Relaxed surfaces of FeGa3Zn8N3O9 (P1)

Miller indices refer to the conventional cell with roughly a = 6.4 Å, b = 8.6 Å, c = 5.2 Å, alpha = 90.0°, beta = 90.0°, gamma = 79.2°. A slab's termination, or an adsorbate's site, needn't be the most stable one. Unless it was free, the lattice is the bulk crystal's, which may come from another functional.

A (010) slab (2 Fe, 6 Ga, 6 N, 18 O and 16 Zn atoms), relaxed in RPBE with the first 24 atoms held:
48
Lattice="8.5004 0 0 1.7367 8.3193 0 0 0 20.8462" pbc="T T F"
N 8.023 0.588 5.88
N 4.641 4.748 5.88
O 2.128 2.614 6.02
O 7.246 6.774 6.02
Ga 6.859 2.02 6.084
Ga 3.477 6.179 6.084
Fe 0.913 4.109 6.174
Fe 6.031 8.268 6.174
Ga 1.228 1.009 6.643
N 5.073 1.652 6.619
Ga 3.882 3.166 6.647
N 7.585 3.694 6.611
Ga 6.346 5.169 6.643
N 1.691 5.812 6.619
Ga 9.001 7.326 6.647
N 4.204 7.854 6.611
Zn 5.516 1.057 8.571
O 0.907 1.516 8.557
Zn 8.079 3.139 8.562
O 3.453 3.584 8.56
Zn 2.134 5.217 8.571
O 6.025 5.676 8.557
Zn 4.697 7.299 8.562
O 8.571 7.744 8.56
Zn 2.604 2.027 9.507
Zn 5.166 4.106 9.496
Zn 7.722 6.186 9.507
Zn 1.784 8.266 9.496
O 3.871 0.468 9.596
O 6.44 2.541 9.579
O 8.989 4.627 9.596
O 3.058 6.701 9.579
O 8.13 0.46 11.456
O 2.185 2.543 11.471
O 4.748 4.619 11.456
O 7.303 6.703 11.471
Zn 6.852 2.032 11.6
Zn 0.906 4.115 11.604
Zn 3.47 6.192 11.6
Zn 6.025 8.275 11.604
Zn 1.45 0.834 12.1
Zn 4.009 2.914 12.098
Zn 6.569 4.993 12.1
Zn 9.127 7.073 12.098
O 5.176 1.484 12.438
O 7.73 3.56 12.441
O 1.794 5.644 12.438
O 4.348 7.719 12.441

A (010) slab (2 Fe, 6 Ga, 6 N, 18 O and 16 Zn atoms), relaxed in RPBE with the first 24 atoms held:
48
Lattice="8.5004 0 0 1.7367 8.3193 0 0 0 20.8462" pbc="T T F"
O 5.162 1.496 5.875
O 7.721 3.576 5.869
O 1.78 5.656 5.875
O 4.34 7.735 5.869
Zn 1.436 0.852 6.173
Zn 3.993 2.932 6.176
Zn 6.555 5.012 6.173
Zn 9.111 7.092 6.176
Zn 6.832 2.057 6.725
Zn 0.887 4.138 6.733
Zn 3.45 6.217 6.725
Zn 6.005 8.298 6.733
O 8.115 0.479 6.82
O 2.171 2.56 6.814
O 4.733 4.638 6.82
O 7.289 6.72 6.814
O 3.869 0.464 8.738
Zn 2.594 2.036 8.749
O 6.438 2.55 8.733
O 8.987 4.624 8.738
Zn 7.713 6.195 8.749
O 3.056 6.709 8.733
Zn 5.159 4.118 8.751
Zn 1.777 8.277 8.751
Zn 5.515 1.039 9.719
O 0.91 1.504 9.732
Zn 8.098 3.135 9.728
O 3.464 3.579 9.727
Zn 2.133 5.198 9.719
O 6.028 5.663 9.732
Zn 4.717 7.295 9.728
O 8.582 7.739 9.727
Ga 1.236 0.999 11.66
N 5.078 1.643 11.684
Ga 3.89 3.156 11.655
N 7.594 3.687 11.692
Ga 6.355 5.159 11.66
N 1.697 5.802 11.684
Ga 9.008 7.316 11.655
N 4.212 7.847 11.692
Fe 0.918 4.102 12.131
Fe 6.037 8.261 12.131
Ga 6.864 2.013 12.209
Ga 3.482 6.173 12.209
O 2.135 2.605 12.273
O 7.254 6.765 12.273
N 8.029 0.581 12.414
N 4.647 4.741 12.414

A (010) slab with H added as an adsorbate (2 Fe, 6 Ga, 1 H, 6 N, 18 O and 16 Zn atoms), relaxed in RPBE with the first 24 atoms held:
49
Lattice="1.7367 8.3193 0 -8.5004 0 0 0 0 20.8462" pbc="T T F"
O -3.339 1.496 5.875
O -0.779 3.576 5.869
O -6.721 5.656 5.875
O -4.161 7.735 5.869
Zn -7.064 0.852 6.173
Zn -4.507 2.932 6.176
Zn -1.946 5.012 6.173
Zn 0.611 7.092 6.176
Zn -1.668 2.057 6.725
Zn -7.614 4.138 6.733
Zn -5.05 6.217 6.725
Zn -2.495 8.298 6.733
O -0.385 0.479 6.82
O -6.329 2.56 6.814
O -3.767 4.638 6.82
O -1.211 6.72 6.814
O -4.631 0.464 8.738
Zn -5.906 2.036 8.749
O -2.063 2.55 8.733
O 0.487 4.624 8.738
Zn -0.787 6.195 8.749
O -5.445 6.709 8.733
Zn -3.342 4.118 8.751
Zn -6.723 8.277 8.751
Zn -2.998 1.056 9.703
Zn -0.416 3.151 9.713
Zn -6.357 5.188 9.701
Zn -3.776 7.282 9.711
O -7.614 1.499 9.796
O -5.036 3.566 9.768
O -2.459 5.66 9.773
O 0.091 7.761 9.791
Ga -7.179 1.016 11.62
Ga 0.474 7.235 11.614
N -3.419 1.618 11.706
Ga -4.605 3.152 11.667
N -0.884 3.678 11.714
Ga -2.143 5.153 11.672
N -6.787 5.789 11.712
N -4.279 7.828 11.72
Fe -7.564 4.093 12.187
Ga -4.998 6.148 12.231
Fe -2.459 8.242 12.187
Ga -1.701 2.093 12.281
O -6.348 2.587 12.343
O -1.232 6.745 12.343
N -0.468 0.577 12.462
N -3.835 4.718 12.461
H -0.299 0.366 13.454

A (010) slab with OH added as an adsorbate (2 Fe, 6 Ga, 1 H, 6 N, 19 O and 16 Zn atoms, net moment 0.9 μB), relaxed in RPBE with the first 24 atoms held:
50
Lattice="1.7367 8.3193 0 -8.5004 0 0 0 0 20.8462" pbc="T T F"
O -3.339 1.496 5.875
O -0.779 3.576 5.869
O -6.721 5.656 5.875
O -4.161 7.735 5.869
Zn -7.064 0.852 6.173
Zn -4.507 2.932 6.176
Zn -1.946 5.012 6.173
Zn 0.611 7.092 6.176
Zn -1.668 2.057 6.725
Zn -7.614 4.138 6.733
Zn -5.05 6.217 6.725
Zn -2.495 8.298 6.733
O -0.385 0.479 6.82
O -6.329 2.56 6.814
O -3.767 4.638 6.82
O -1.211 6.72 6.814
O -4.631 0.464 8.738
Zn -5.906 2.036 8.749
O -2.063 2.55 8.733
O 0.487 4.624 8.738
Zn -0.787 6.195 8.749
O -5.445 6.709 8.733
Zn -3.342 4.118 8.751
Zn -6.723 8.277 8.751
Zn -2.983 1.038 9.717
O -7.597 1.517 9.717
Zn -0.405 3.15 9.74
O -5.049 3.589 9.712
Zn -6.381 5.205 9.731
O -2.47 5.661 9.729
Zn -3.784 7.292 9.726
O 0.083 7.736 9.723
Ga -7.282 1.022 11.636
Ga -4.629 3.178 11.632
N -3.435 1.661 11.677
N -0.845 3.704 11.686
Ga -2.133 5.153 11.657
N -6.833 5.745 11.681
Ga 0.512 7.302 11.651
N -4.304 7.863 11.685
Fe -2.474 8.275 12.126
Ga -1.638 2.037 12.189
O -6.411 2.662 12.212
Ga -5.041 6.179 12.19
O -1.259 6.78 12.25
N -0.486 0.59 12.384
N -3.859 4.757 12.385
Fe -7.625 4.155 12.603
O 0.653 4.413 14.425
H -7.338 3.874 15.051

A (010) slab with OH added as an adsorbate (2 Fe, 6 Ga, 1 H, 6 N, 19 O and 16 Zn atoms, net moment 0.8 μB), relaxed in RPBE with the first 24 atoms held:
50
Lattice="1.7367 8.3193 0 -8.5004 0 0 0 0 20.8462" pbc="T T F"
O -3.339 1.496 5.875
O -0.779 3.576 5.869
O -6.721 5.656 5.875
O -4.161 7.735 5.869
Zn -7.064 0.852 6.173
Zn -4.507 2.932 6.176
Zn -1.946 5.012 6.173
Zn 0.611 7.092 6.176
Zn -1.668 2.057 6.725
Zn -7.614 4.138 6.733
Zn -5.05 6.217 6.725
Zn -2.495 8.298 6.733
O -0.385 0.479 6.82
O -6.329 2.56 6.814
O -3.767 4.638 6.82
O -1.211 6.72 6.814
O -4.631 0.464 8.738
Zn -5.906 2.036 8.749
O -2.063 2.55 8.733
O 0.487 4.624 8.738
Zn -0.787 6.195 8.749
O -5.445 6.709 8.733
Zn -3.342 4.118 8.751
Zn -6.723 8.277 8.751
Zn -3.002 1.053 9.714
O -7.591 1.51 9.741
O -5.036 3.574 9.702
Zn -6.337 5.189 9.657
O -2.467 5.661 9.732
O 0.053 7.774 9.68
Zn -0.396 3.157 9.764
Zn -3.817 7.29 9.805
N -6.864 5.794 11.47
Ga -4.612 3.177 11.63
Ga 0.485 7.335 11.579
Ga -7.28 1.003 11.675
N -3.439 1.642 11.682
Ga -2.148 5.168 11.661
N -0.805 3.741 11.788
N -4.357 7.796 11.808
Fe -2.525 8.266 12.147
Ga -1.641 2.053 12.199
O -6.415 2.685 12.213
O -1.266 6.8 12.247
N -0.507 0.592 12.377
N -3.85 4.741 12.382
Fe -7.512 4.288 12.489
Ga -5.174 6.098 12.466
O -6.393 5.325 13.966
H -5.925 4.816 14.649
